Relaxed crystal structures

WSF4 (Pca21), relaxed in r2SCAN+U+rVV10:
{"group": "Pca2_1", "cell": {"a": 16.803, "b": 5.162, "c": 9.564}, "sites": [["W", "4a", 0.1241, 0.1513, 0], ["W", "4a", 0.1547, 0.4626, 0.3911], ["S", "4a", 0.0184, 0.0261, 0.0934], ["S", "4a", 0.1397, 0.5622, 0.6015], ["F", "4a", 0.0629, 0.5899, 0.3104], ["F", "4a", 0.0985, 0.4806, 0.9367], ["F", "4a", 0.1116, 0.1319, 0.3836], ["F", "4a", 0.115, 0.0265, 0.8202], ["F", "4a", 0.1731, 0.3351, 0.1541], ["F", "4a", 0.2128, 0.7326, 0.3173], ["F", "4a", 0.1948, 0.8906, 0.0449], ["F", "4a", 0.2441, 0.287, 0.898]]}

WOF4 (I4), relaxed in r2SCAN+U+rVV10:
{"group": "I4", "cell": {"a": 6.325, "c": 3.949}, "sites": [["W", "2a", 0, 0, 0], ["O", "2a", 0, 0, 0.4358], ["F", "8c", 0.2743, 0.0863, 0.919]]}

WOF4 (Pca21), relaxed in r2SCAN:
{"group": "Pca2_1", "cell": {"a": 16.423, "b": 5.26, "c": 9.288}, "sites": [["W", "4a", 0.117, 0.2027, 0], ["W", "4a", 0.1564, 0.5101, 0.4004], ["O", "4a", 0.0292, 0.118, 0.0776], ["O", "4a", 0.1497, 0.5944, 0.5736], ["F", "4a", 0.0631, 0.6511, 0.3259], ["F", "4a", 0.0936, 0.5283, 0.9376], ["F", "4a", 0.1087, 0.1914, 0.4038], ["F", "4a", 0.1054, 0.0751, 0.8183], ["F", "4a", 0.1667, 0.3796, 0.1626], ["F", "4a", 0.219, 0.7672, 0.3243], ["F", "4a", 0.1845, 0.9398, 0.0546], ["F", "4a", 0.2417, 0.3246, 0.9064]]}

WNF3 (Imm2), relaxed in r2SCAN+U+rVV10:
{"group": "Imm2", "cell": {"a": 3.987, "b": 8.106, "c": 4.023}, "sites": [["W", "2a", 0, 0, 0], ["N", "2a", 0, 0, 0.4199], ["F", "2b", 0.5, 0, 0.9309], ["F", "4d", 0, 0.2271, 0.9182]]}

WNF3 (Cmc21), no spin, relaxed in r2SCAN+U+rVV10:
{"group": "Cmc2_1", "cell": {"a": 8.494, "b": 5.584, "c": 5.487}, "sites": [["W", "4a", 0, 0.2193, 0], ["N", "4a", 0, 0.0166, 0.2418], ["F", "4a", 0, 0.5257, 0.1923], ["F", "8b", 0.2132, 0.2849, 0.9747]]}

WCl2F3 (Cm), relaxed in r2SCAN+U+rVV10:
{"group": "Cm", "cell": {"a": 10.637, "b": 4.021, "c": 7.04, "beta": 126.91}, "sites": [["W", "2a", 0, 0, 0], ["Cl", "2a", 0.0862, 0, 0.7716], ["Cl", "2a", 0.2489, 0, 0.3412], ["F", "2a", 0.9089, 0, 0.1592], ["F", "2a", 0.7913, 0, 0.7286], ["F", "2a", 0.9878, 0.5, 0.9956]]}

W2O3F6 (C2), relaxed in r2SCAN+U+rVV10:
{"group": "C2", "cell": {"a": 9.076, "b": 3.941, "c": 8.457, "beta": 111.63}, "sites": [["W", "4c", 0.1592, 0, 0.2162], ["O", "4c", 0.1608, 0.4379, 0.2174], ["O", "2a", 0, 0.9347, 0], ["F", "4c", 0.3193, 0.9223, 0.4249], ["F", "4c", 0.3107, 0.9211, 0.1206], ["F", "4c", 0.0149, 0.9205, 0.3186]]}

WOF3 (C2), relaxed in r2SCAN+U+rVV10:
{"group": "C2", "cell": {"a": 9.075, "b": 3.76, "c": 8.238, "beta": 113.28}, "sites": [["W", "4c", 0.1383, 0, 0.2071], ["O", "4c", 0.1261, 0.4727, 0.1764], ["F", "4c", 0.1092, 0.9683, 0.9413], ["F", "4c", 0.362, 0.9684, 0.3087], ["F", "4c", 0.1291, 0.9359, 0.4255]]}

WSF4 (I4mm), relaxed in r2SCAN+U+rVV10:
{"group": "I4mm", "cell": {"a": 6.293, "c": 5.396}, "sites": [["W", "2a", 0, 0, 0], ["S", "2a", 0, 0, 0.388], ["F", "8d", 0.2829, 0, 0.9073]]}

WOF4 (P4/n), no spin, relaxed in r2SCAN+U+rVV10:
{"group": "P4/n", "origin": 2, "cell": {"a": 6.345, "c": 3.94}, "sites": [["W", "2c", 0.25, 0.25, 0.3304], ["O", "2c", 0.25, 0.25, 0.7675], ["F", "8g", 0.5235, 0.3366, 0.2514]]}
